Relaxed structures from a DFT study of N on C's site at the coherent twin boundary on (111) in C (Fd-3m)

They can include metastable forms and reference structures, such as a clean host or a free molecule. Learned potentials proposed many of the starting structures, and made any amorphous part.

A guest at one site (C431N, charge +1), relaxed in r2SCAN:
432
Lattice="7.5515 -4.3599 0 0 8.7197 0 0 0 37.0507" pbc="T T T"
C 3.775 -2.18 1.511
C 6.293 -2.18 1.511
C -0.001 0 1.511
C 2.517 0 1.511
C 5.034 0 1.511
C 1.258 2.18 1.511
C 3.775 2.18 1.511
C 6.292 2.18 1.511
C 0 4.36 1.511
C 2.517 4.36 1.511
C 5.034 4.36 1.511
C 1.258 6.54 1.511
C 5.034 -2.907 2.024
C 1.258 -0.727 2.024
C 3.775 -0.727 2.024
C 6.293 -0.727 2.025
C 0 1.453 2.024
C 2.517 1.453 2.024
C 5.034 1.453 2.024
C 1.258 3.633 2.024
C 3.775 3.633 2.024
C 6.292 3.633 2.025
C 0 5.813 2.024
C 2.517 5.814 2.025
C 5.034 -2.907 3.566
C 1.258 -0.727 3.566
C 3.776 -0.727 3.566
C 6.293 -0.727 3.567
C -0.001 1.453 3.566
C 2.517 1.453 3.565
C 5.034 1.453 3.566
C 1.258 3.633 3.566
C 3.775 3.633 3.566
C 6.292 3.633 3.567
C 0 5.813 3.566
C 2.517 5.814 3.567
C 6.292 -3.634 4.08
C 2.517 -1.452 4.08
C 5.034 -1.454 4.08
C 1.258 0.727 4.078
C 3.775 0.727 4.078
C 6.293 0.726 4.079
C 0.001 2.906 4.08
C 2.517 2.906 4.078
C 5.032 2.906 4.08
C 1.258 5.087 4.08
C 3.775 5.087 4.08
C -0.001 7.266 4.08
C 6.292 -3.633 5.62
C 5.034 -1.454 5.62
C 7.55 -1.453 5.623
C 1.256 0.725 5.62
C 3.777 0.725 5.62
C 6.293 0.727 5.62
C 2.517 2.909 5.62
C 5.035 2.907 5.623
C 1.258 5.087 5.62
C 3.776 5.087 5.62
C 0 7.266 5.62
C 2.517 7.265 5.623
C 3.776 -2.18 6.136
C 6.293 -2.181 6.136
C 2.517 0.006 6.134
C 5.035 -0.001 6.135
C 1.264 2.177 6.134
C 3.77 2.177 6.134
C 6.293 2.179 6.136
C 0 4.36 6.136
C 2.517 4.361 6.135
C 5.034 4.36 6.136
C 7.55 4.359 6.135
C 1.258 6.54 6.136
C 6.294 -2.179 7.674
C 2.517 -0.015 7.67
C 5.036 -0.001 7.673
C 7.551 -0.002 7.674
C 1.245 2.187 7.67
C 3.789 2.188 7.67
C 6.292 2.181 7.674
C 2.517 4.362 7.673
C 5.035 4.358 7.674
C 7.55 4.359 7.673
C 1.26 6.54 7.674
C 3.774 6.54 7.674
C 5.034 -2.907 8.197
C 1.254 -0.722 8.199
C 3.78 -0.722 8.199
C 6.294 -0.727 8.196
C 0.002 1.447 8.199
C 5.032 1.447 8.198
N 2.517 1.453 8.192
C 1.265 3.634 8.199
C 3.769 3.634 8.198
C 6.292 3.633 8.196
C 0 5.813 8.197
C 2.517 5.814 8.196
C 5.034 -2.907 9.761
C 7.55 -2.909 9.761
C 3.778 -0.727 9.761
C 6.293 -0.727 9.761
C 2.517 1.453 9.782
C 5.036 1.451 9.761
C 1.259 3.636 9.761
C 3.774 3.636 9.761
C 6.292 3.633 9.761
C 0 5.813 9.761
C 2.517 5.814 9.761
C 1.256 7.993 9.761
C 6.292 -2.18 10.279
C 2.517 -0.004 10.272
C 5.035 -0.001 10.28
C 7.551 0 10.279
C 1.255 2.182 10.272
C 3.779 2.182 10.272
C 6.293 2.18 10.279
C 2.517 4.361 10.28
C 5.035 4.36 10.279
C 7.55 4.359 10.28
C 1.258 6.539 10.279
C 3.776 6.539 10.279
C 3.776 -2.18 11.819
C 6.293 -2.18 11.819
C -0.001 0 11.82
C 2.517 0.003 11.82
C 5.035 0 11.82
C 1.261 2.179 11.82
C 3.773 2.179 11.82
C 6.293 2.179 11.819
C 0 4.36 11.819
C 2.517 4.361 11.82
C 5.034 4.36 11.819
C 1.258 6.54 11.819
C 6.293 -3.633 12.333
C 2.517 -1.453 12.331
C 5.034 -1.453 12.333
C 1.258 0.726 12.333
C 3.776 0.726 12.333
C 6.293 0.727 12.333
C 0 2.907 12.331
C 2.517 2.907 12.333
C 5.034 2.907 12.331
C 1.258 5.087 12.333
C 3.776 5.087 12.333
C 0 7.266 12.333
C 6.293 -3.633 13.874
C 2.517 -1.452 13.874
C 5.034 -1.453 13.874
C 1.259 0.727 13.875
C 3.775 0.727 13.875
C 6.293 0.727 13.874
C 0.001 2.906 13.874
C 2.517 2.906 13.875
C 5.033 2.906 13.874
C 1.258 5.087 13.874
C 3.776 5.087 13.874
C 0 7.266 13.874
C 5.034 -2.907 14.388
C 1.258 -0.727 14.388
C 3.776 -0.727 14.388
C 6.293 -0.727 14.387
C 0 1.453 14.388
C 2.517 1.453 14.388
C 5.034 1.453 14.388
C 1.258 3.633 14.388
C 3.776 3.633 14.388
C 6.292 3.633 14.387
C 0 5.813 14.388
C 2.517 5.814 14.387
C 5.034 -2.907 15.929
C 1.258 -0.727 15.929
C 3.776 -0.727 15.929
C 6.293 -0.727 15.929
C 0 1.453 15.929
C 2.517 1.453 15.93
C 5.034 1.453 15.929
C 1.258 3.633 15.929
C 3.776 3.633 15.929
C 6.293 3.633 15.929
C 0 5.813 15.929
C 2.517 5.813 15.929
C 3.776 -2.18 16.443
C 6.293 -2.18 16.443
C 0 0 16.443
C 2.517 0 16.443
C 5.034 0 16.443
C 1.258 2.18 16.443
C 3.776 2.18 16.443
C 6.293 2.18 16.443
C 0 4.36 16.443
C 2.517 4.36 16.443
C 5.034 4.36 16.443
C 1.258 6.54 16.443
C 3.776 -2.18 17.984
C 6.293 -2.18 17.984
C 0 0 17.984
C 2.517 0 17.984
C 5.034 0 17.984
C 1.258 2.18 17.984
C 3.776 2.18 17.984
C 6.293 2.18 17.984
C 0 4.36 17.984
C 2.517 4.36 17.984
C 5.034 4.36 17.984
C 1.258 6.54 17.984
C 6.293 -3.633 18.498
C 2.517 -1.453 18.498
C 5.034 -1.453 18.498
C 1.258 0.727 18.498
C 3.776 0.727 18.498
C 6.293 0.727 18.498
C 0 2.907 18.498
C 2.517 2.907 18.498
C 5.034 2.907 18.498
C 1.258 5.087 18.498
C 3.776 5.087 18.498
C 0 7.266 18.498
C 6.293 -3.633 20.039
C 2.517 -1.453 20.039
C 5.034 -1.453 20.039
C 1.258 0.727 20.039
C 3.776 0.727 20.039
C 6.293 0.727 20.039
C 0 2.907 20.039
C 2.517 2.907 20.039
C 5.034 2.907 20.039
C 1.258 5.086 20.039
C 3.776 5.086 20.039
C 0 7.266 20.039
C 5.034 -2.907 20.553
C 1.258 -0.727 20.553
C 3.776 -0.727 20.553
C 6.293 -0.727 20.553
C 0 1.453 20.553
C 2.517 1.453 20.553
C 5.034 1.453 20.553
C 1.258 3.633 20.553
C 3.776 3.633 20.553
C 6.293 3.633 20.553
C 0 5.813 20.553
C 2.517 5.813 20.553
C 5.034 -2.907 22.094
C 1.258 -0.727 22.094
C 3.776 -0.727 22.094
C 6.293 -0.727 22.094
C 0 1.453 22.094
C 2.517 1.453 22.094
C 5.034 1.453 22.094
C 1.258 3.633 22.094
C 3.776 3.633 22.094
C 6.293 3.633 22.094
C 0 5.813 22.094
C 2.517 5.813 22.094
C 3.775 -2.18 22.607
C 6.293 -2.18 22.607
C 0 0 22.607
C 2.517 0 22.607
C 5.034 0 22.607
C 1.258 2.18 22.607
C 3.775 2.18 22.607
C 6.293 2.18 22.607
C 0 4.36 22.607
C 2.517 4.36 22.607
C 5.034 4.36 22.607
C 1.258 6.54 22.607
C 3.775 -2.18 24.149
C 6.293 -2.18 24.149
C 0 0 24.149
C 2.517 0 24.149
C 5.034 0 24.149
C 1.258 2.18 24.149
C 3.775 2.18 24.149
C 6.293 2.18 24.149
C 0 4.36 24.149
C 2.517 4.36 24.149
C 5.034 4.36 24.149
C 1.258 6.54 24.149
C 6.293 -3.633 24.662
C 2.517 -1.453 24.662
C 5.034 -1.453 24.662
C 1.258 0.727 24.662
C 3.775 0.727 24.662
C 6.293 0.727 24.662
C 0 2.907 24.662
C 2.517 2.907 24.662
C 5.034 2.907 24.662
C 1.258 5.086 24.662
C 3.775 5.086 24.662
C 0 7.266 24.662
C 6.293 -3.633 26.202
C 2.517 -1.453 26.202
C 5.034 -1.453 26.202
C 1.258 0.727 26.202
C 3.775 0.727 26.202
C 6.293 0.727 26.202
C 0 2.906 26.202
C 2.517 2.906 26.202
C 5.034 2.906 26.202
C 1.258 5.086 26.202
C 3.775 5.086 26.202
C 0 7.266 26.202
C 5.034 -2.907 26.719
C 1.258 -0.727 26.719
C 3.775 -0.727 26.719
C 6.293 -0.727 26.719
C 0 1.453 26.719
C 2.517 1.453 26.719
C 5.034 1.453 26.719
C 1.258 3.633 26.719
C 3.775 3.633 26.719
C 6.293 3.633 26.719
C 0 5.813 26.719
C 2.517 5.813 26.719
C 5.034 -2.907 28.285
C 1.258 -0.727 28.285
C 3.775 -0.727 28.285
C 6.293 -0.727 28.285
C 0 1.453 28.285
C 2.517 1.453 28.285
C 5.034 1.453 28.285
C 1.258 3.633 28.285
C 3.775 3.633 28.285
C 6.293 3.633 28.285
C 0 5.813 28.285
C 2.517 5.813 28.285
C 6.293 -3.633 28.802
C 2.517 -1.453 28.802
C 5.034 -1.453 28.802
C 1.258 0.727 28.802
C 3.775 0.727 28.802
C 6.293 0.727 28.802
C 0 2.906 28.802
C 2.517 2.906 28.802
C 5.034 2.906 28.802
C 1.258 5.086 28.802
C 3.775 5.086 28.802
C 0 7.266 28.802
C 6.292 -3.633 30.342
C 2.517 -1.453 30.342
C 5.034 -1.453 30.342
C 1.258 0.726 30.342
C 3.775 0.726 30.342
C 6.292 0.726 30.342
C 0 2.906 30.342
C 2.517 2.906 30.342
C 5.034 2.906 30.342
C 1.258 5.086 30.342
C 3.775 5.086 30.342
C 0 7.266 30.342
C 3.775 -2.18 30.855
C 6.292 -2.18 30.855
C 0 0 30.855
C 2.517 0 30.855
C 5.034 0 30.855
C 1.258 2.18 30.855
C 3.775 2.18 30.855
C 6.292 2.18 30.855
C 0 4.36 30.855
C 2.517 4.36 30.855
C 5.034 4.36 30.855
C 1.258 6.54 30.855
C 3.775 -2.18 32.397
C 6.292 -2.18 32.397
C 0 0 32.397
C 2.517 0 32.397
C 5.034 0 32.397
C 1.258 2.18 32.397
C 3.775 2.18 32.397
C 6.292 2.18 32.397
C 0 4.36 32.397
C 2.517 4.36 32.397
C 5.034 4.36 32.397
C 1.258 6.54 32.397
C 5.034 -2.907 32.91
C 1.258 -0.727 32.91
C 3.775 -0.727 32.91
C 6.292 -0.727 32.91
C 0 1.453 32.91
C 2.517 1.453 32.91
C 5.034 1.453 32.91
C 1.258 3.633 32.91
C 3.775 3.633 32.91
C 6.292 3.633 32.91
C 0 5.813 32.91
C 2.517 5.813 32.91
C 5.034 -2.907 34.452
C 1.258 -0.727 34.452
C 3.775 -0.727 34.452
C 6.292 -0.727 34.452
C 0 1.453 34.452
C 2.517 1.453 34.452
C 5.034 1.453 34.452
C 1.258 3.633 34.452
C 3.775 3.633 34.452
C 6.292 3.633 34.452
C 0 5.813 34.452
C 2.517 5.813 34.452
C 6.292 -3.633 34.965
C 2.517 -1.453 34.965
C 5.034 -1.453 34.965
C 1.258 0.726 34.965
C 3.775 0.726 34.965
C 6.292 0.726 34.965
C 0 2.906 34.965
C 2.517 2.906 34.965
C 5.034 2.906 34.965
C 1.258 5.086 34.965
C 3.775 5.086 34.965
C 0 7.266 34.965
C 6.292 -3.633 36.507
C 2.517 -1.453 36.506
C 5.034 -1.453 36.507
C 1.258 0.726 36.507
C 3.775 0.726 36.507
C 6.293 0.726 36.507
C 0 2.906 36.506
C 2.517 2.906 36.507
C 5.034 2.906 36.506
C 1.258 5.086 36.507
C 3.775 5.086 36.507
C 0 7.266 36.507
C 3.775 -2.18 37.02
C 6.293 -2.18 37.02
C -0.001 0 37.02
C 2.517 0 37.02
C 5.034 0 37.02
C 1.258 2.18 37.02
C 3.775 2.18 37.02
C 6.292 2.18 37.02
C 0 4.36 37.02
C 2.517 4.36 37.02
C 5.034 4.36 37.02
C 1.258 6.54 37.02

A guest at one site (C431N, charge +1), relaxed in r2SCAN:
432
Lattice="7.5515 -4.3599 0 0 8.7197 0 0 0 37.0507" pbc="T T T"
C 3.776 -2.18 1.512
C 6.293 -2.18 1.511
C 0 0 1.511
C 2.517 0 1.511
C 5.034 0 1.511
C 1.259 2.18 1.511
C 3.776 2.18 1.512
C 6.293 2.18 1.511
C 0 4.36 1.512
C 2.517 4.36 1.511
C 5.034 4.36 1.511
C 1.259 6.54 1.511
C 5.035 -2.907 2.025
C 1.259 -0.727 2.024
C 3.776 -0.727 2.025
C 6.293 -0.726 2.025
C 0 1.453 2.024
C 2.516 1.453 2.025
C 5.034 1.453 2.025
C 1.259 3.633 2.025
C 3.776 3.633 2.025
C 6.293 3.633 2.024
C 0 5.814 2.025
C 2.517 5.813 2.025
C 5.035 -2.907 3.568
C 1.259 -0.727 3.566
C 3.776 -0.727 3.566
C 6.293 -0.726 3.566
C 0 1.454 3.566
C 2.517 1.453 3.568
C 5.034 1.453 3.566
C 1.259 3.633 3.566
C 3.776 3.633 3.566
C 6.293 3.633 3.566
C 0 5.813 3.568
C 2.517 5.813 3.566
C 6.296 -3.635 4.079
C 2.518 -1.453 4.079
C 5.035 -1.453 4.08
C 1.256 0.725 4.079
C 3.776 0.726 4.08
C 6.293 0.727 4.08
C 0 2.907 4.079
C 2.517 2.907 4.08
C 5.034 2.906 4.079
C 1.259 5.087 4.08
C 3.776 5.086 4.08
C 0 7.27 4.079
C 6.29 -3.631 5.627
C 2.518 -1.454 5.62
C 5.033 -1.453 5.621
C 1.262 0.729 5.627
C 3.777 0.727 5.621
C 6.293 0.726 5.621
C 0 2.908 5.62
C 2.518 2.907 5.621
C 5.033 2.906 5.62
C 1.259 5.085 5.621
C 3.775 5.087 5.621
C 0 7.263 5.627
C 3.776 -2.18 6.136
C 6.293 -2.178 6.135
C 0 0 6.119
C 2.519 -0.001 6.135
C 5.034 0 6.137
C 1.258 2.182 6.135
C 3.776 2.18 6.136
C 6.291 2.179 6.135
C 0 4.36 6.136
C 2.517 4.36 6.137
C 5.033 4.359 6.135
C 1.26 6.539 6.135
C 3.775 -2.179 7.675
C 6.289 -2.185 7.672
N 0 0 7.678
C 2.515 0.006 7.672
C 5.034 0 7.675
C 1.262 2.175 7.672
C 3.777 2.181 7.675
C 6.299 2.179 7.672
C 0 4.359 7.675
C 2.517 4.36 7.675
C 5.037 4.366 7.672
C 1.253 6.539 7.672
C 5.033 -2.906 8.197
C 1.27 -0.733 8.2
C 3.774 -0.728 8.198
C 6.295 -0.727 8.198
C 0 1.467 8.2
C 2.519 1.454 8.197
C 5.034 1.456 8.198
C 1.256 3.633 8.198
C 3.778 3.632 8.198
C 6.281 3.627 8.2
C 0 5.812 8.197
C 2.518 5.816 8.198
C 5.033 -2.906 9.762
C 1.257 -0.725 9.761
C 3.776 -0.727 9.762
C 6.293 -0.727 9.762
C 0 1.451 9.761
C 2.519 1.454 9.762
C 5.034 1.454 9.762
C 1.259 3.633 9.762
C 3.776 3.633 9.762
C 6.295 3.634 9.761
C 0 5.812 9.762
C 2.517 5.813 9.762
C 3.775 -2.179 10.28
C 6.291 -2.179 10.278
C 0 0 10.276
C 2.519 0.002 10.278
C 5.034 0 10.279
C 1.261 2.18 10.278
C 3.777 2.181 10.28
C 6.294 2.178 10.278
C 0 4.359 10.28
C 2.517 4.36 10.279
C 5.033 4.362 10.278
C 1.258 6.538 10.278
C 3.776 -2.18 11.819
C 6.294 -2.18 11.819
C 0 0 11.819
C 2.517 0 11.819
C 5.034 0 11.819
C 1.258 2.18 11.819
C 3.776 2.18 11.819
C 6.293 2.181 11.819
C 0 4.36 11.819
C 2.517 4.36 11.819
C 5.035 4.36 11.819
C 1.259 6.541 11.819
C 6.293 -3.633 12.332
C 2.517 -1.453 12.333
C 5.034 -1.453 12.333
C 1.259 0.727 12.333
C 3.776 0.727 12.333
C 6.293 0.727 12.333
C 0 2.907 12.333
C 2.517 2.907 12.333
C 5.034 2.907 12.333
C 1.259 5.087 12.333
C 3.776 5.087 12.333
C 0 7.266 12.332
C 6.293 -3.633 13.874
C 2.517 -1.453 13.874
C 5.035 -1.453 13.874
C 1.258 0.727 13.874
C 3.776 0.727 13.874
C 6.293 0.727 13.874
C 0 2.907 13.874
C 2.517 2.907 13.874
C 5.035 2.907 13.874
C 1.259 5.087 13.874
C 3.776 5.086 13.874
C 0 7.267 13.874
C 5.035 -2.907 14.388
C 1.259 -0.727 14.388
C 3.776 -0.727 14.388
C 6.293 -0.726 14.388
C 0 1.453 14.388
C 2.517 1.453 14.388
C 5.034 1.453 14.388
C 1.259 3.633 14.388
C 3.776 3.633 14.388
C 6.293 3.633 14.388
C 0 5.813 14.388
C 2.517 5.813 14.388
C 5.035 -2.907 15.929
C 1.259 -0.727 15.929
C 3.776 -0.727 15.929
C 6.293 -0.726 15.929
C 0 1.453 15.929
C 2.517 1.453 15.929
C 5.034 1.453 15.929
C 1.259 3.633 15.929
C 3.776 3.633 15.929
C 6.293 3.633 15.929
C 0 5.813 15.929
C 2.517 5.813 15.929
C 3.776 -2.18 16.443
C 6.293 -2.18 16.443
C 0 0 16.443
C 2.517 0 16.443
C 5.035 0 16.443
C 1.259 2.18 16.443
C 3.776 2.18 16.443
C 6.293 2.18 16.443
C 0 4.36 16.443
C 2.517 4.36 16.443
C 5.035 4.36 16.443
C 1.259 6.54 16.443
C 3.776 -2.18 17.984
C 6.293 -2.18 17.984
C 0 0 17.984
C 2.517 0 17.984
C 5.035 0 17.984
C 1.259 2.18 17.984
C 3.776 2.18 17.984
C 6.293 2.18 17.984
C 0 4.36 17.984
C 2.517 4.36 17.984
C 5.035 4.36 17.984
C 1.259 6.54 17.984
C 6.293 -3.633 18.498
C 2.517 -1.453 18.498
C 5.035 -1.453 18.498
C 1.259 0.727 18.498
C 3.776 0.727 18.498
C 6.293 0.727 18.498
C 0 2.907 18.498
C 2.517 2.907 18.498
C 5.035 2.907 18.498
C 1.259 5.087 18.498
C 3.776 5.087 18.498
C 0 7.267 18.498
C 6.293 -3.633 20.039
C 2.517 -1.453 20.039
C 5.035 -1.453 20.039
C 1.259 0.727 20.039
C 3.776 0.727 20.039
C 6.293 0.727 20.039
C 0 2.907 20.039
C 2.517 2.907 20.039
C 5.035 2.907 20.039
C 1.259 5.087 20.039
C 3.776 5.087 20.039
C 0 7.266 20.039
C 5.035 -2.907 20.553
C 1.259 -0.727 20.553
C 3.776 -0.727 20.553
C 6.293 -0.727 20.553
C 0 1.453 20.553
C 2.517 1.453 20.553
C 5.035 1.453 20.553
C 1.259 3.633 20.553
C 3.776 3.633 20.553
C 6.293 3.633 20.553
C 0 5.813 20.553
C 2.517 5.813 20.553
C 5.035 -2.907 22.094
C 1.259 -0.727 22.094
C 3.776 -0.727 22.094
C 6.293 -0.727 22.094
C 0 1.453 22.094
C 2.517 1.453 22.094
C 5.035 1.453 22.094
C 1.259 3.633 22.094
C 3.776 3.633 22.094
C 6.293 3.633 22.094
C 0 5.813 22.094
C 2.517 5.813 22.094
C 3.776 -2.18 22.607
C 6.293 -2.18 22.607
C 0 0 22.607
C 2.517 0 22.607
C 5.035 0 22.607
C 1.259 2.18 22.607
C 3.776 2.18 22.607
C 6.293 2.18 22.607
C 0 4.36 22.607
C 2.517 4.36 22.607
C 5.035 4.36 22.607
C 1.259 6.54 22.607
C 3.776 -2.18 24.149
C 6.293 -2.18 24.149
C 0 0 24.149
C 2.517 0 24.149
C 5.035 0 24.149
C 1.259 2.18 24.149
C 3.776 2.18 24.149
C 6.293 2.18 24.149
C 0 4.36 24.149
C 2.517 4.36 24.149
C 5.035 4.36 24.149
C 1.259 6.54 24.149
C 6.293 -3.633 24.662
C 2.517 -1.453 24.662
C 5.035 -1.453 24.662
C 1.259 0.727 24.662
C 3.776 0.727 24.662
C 6.293 0.727 24.662
C 0 2.907 24.662
C 2.517 2.907 24.662
C 5.035 2.907 24.662
C 1.259 5.087 24.662
C 3.776 5.087 24.662
C 0 7.266 24.662
C 6.293 -3.633 26.202
C 2.517 -1.453 26.202
C 5.035 -1.453 26.202
C 1.259 0.727 26.202
C 3.776 0.727 26.202
C 6.293 0.727 26.202
C 0 2.907 26.202
C 2.517 2.907 26.202
C 5.035 2.907 26.202
C 1.259 5.086 26.202
C 3.776 5.086 26.202
C 0 7.266 26.202
C 5.035 -2.907 26.719
C 1.259 -0.727 26.719
C 3.776 -0.727 26.719
C 6.293 -0.727 26.719
C 0 1.453 26.719
C 2.517 1.453 26.719
C 5.035 1.453 26.719
C 1.259 3.633 26.719
C 3.776 3.633 26.719
C 6.293 3.633 26.719
C 0 5.813 26.719
C 2.517 5.813 26.719
C 5.034 -2.907 28.285
C 1.259 -0.727 28.285
C 3.776 -0.727 28.285
C 6.293 -0.727 28.285
C 0 1.453 28.285
C 2.517 1.453 28.285
C 5.034 1.453 28.285
C 1.259 3.633 28.285
C 3.776 3.633 28.285
C 6.293 3.633 28.285
C 0 5.813 28.285
C 2.517 5.813 28.285
C 6.293 -3.633 28.802
C 2.517 -1.453 28.802
C 5.034 -1.453 28.802
C 1.259 0.727 28.802
C 3.776 0.727 28.802
C 6.293 0.727 28.802
C 0 2.907 28.802
C 2.517 2.907 28.802
C 5.034 2.907 28.802
C 1.259 5.086 28.802
C 3.776 5.086 28.802
C 0 7.266 28.802
C 6.293 -3.633 30.342
C 2.517 -1.453 30.342
C 5.034 -1.453 30.342
C 1.259 0.727 30.342
C 3.776 0.727 30.342
C 6.293 0.727 30.342
C 0 2.907 30.342
C 2.517 2.907 30.342
C 5.034 2.907 30.342
C 1.259 5.086 30.342
C 3.776 5.086 30.342
C 0 7.266 30.342
C 3.776 -2.18 30.855
C 6.293 -2.18 30.855
C 0 0 30.856
C 2.517 0 30.855
C 5.034 0 30.855
C 1.259 2.18 30.855
C 3.776 2.18 30.855
C 6.293 2.18 30.855
C 0 4.36 30.855
C 2.517 4.36 30.855
C 5.034 4.36 30.855
C 1.259 6.54 30.855
C 3.776 -2.18 32.397
C 6.293 -2.18 32.397
C 0 0 32.397
C 2.517 0 32.397
C 5.034 0 32.397
C 1.259 2.18 32.397
C 3.776 2.18 32.397
C 6.293 2.18 32.397
C 0 4.36 32.397
C 2.517 4.36 32.397
C 5.034 4.36 32.397
C 1.259 6.54 32.397
C 5.034 -2.907 32.91
C 1.259 -0.727 32.91
C 3.776 -0.727 32.91
C 6.293 -0.727 32.91
C 0 1.453 32.91
C 2.517 1.453 32.91
C 5.034 1.453 32.91
C 1.259 3.633 32.91
C 3.776 3.633 32.91
C 6.293 3.633 32.91
C 0 5.813 32.91
C 2.517 5.813 32.91
C 5.034 -2.907 34.452
C 1.259 -0.727 34.452
C 3.776 -0.727 34.452
C 6.293 -0.727 34.452
C 0 1.453 34.452
C 2.517 1.453 34.452
C 5.034 1.453 34.452
C 1.259 3.633 34.452
C 3.776 3.633 34.452
C 6.293 3.633 34.452
C 0 5.813 34.452
C 2.517 5.813 34.452
C 6.293 -3.633 34.965
C 2.517 -1.453 34.965
C 5.034 -1.453 34.965
C 1.259 0.727 34.965
C 3.776 0.727 34.965
C 6.293 0.727 34.965
C 0 2.907 34.965
C 2.517 2.906 34.965
C 5.034 2.906 34.965
C 1.259 5.086 34.965
C 3.776 5.086 34.965
C 0 7.266 34.965
C 6.293 -3.633 36.507
C 2.517 -1.453 36.507
C 5.034 -1.453 36.507
C 1.259 0.727 36.507
C 3.776 0.727 36.507
C 6.293 0.727 36.507
C 0 2.907 36.507
C 2.517 2.907 36.507
C 5.034 2.906 36.507
C 1.259 5.087 36.507
C 3.776 5.086 36.507
C 0 7.266 36.507
C 3.776 -2.18 37.02
C 6.293 -2.18 37.02
C 0 0 37.02
C 2.517 0 37.02
C 5.034 0 37.02
C 1.259 2.18 37.02
C 3.776 2.18 37.02
C 6.293 2.18 37.02
C 0 4.36 37.02
C 2.517 4.36 37.02
C 5.034 4.36 37.02
C 1.259 6.54 37.02
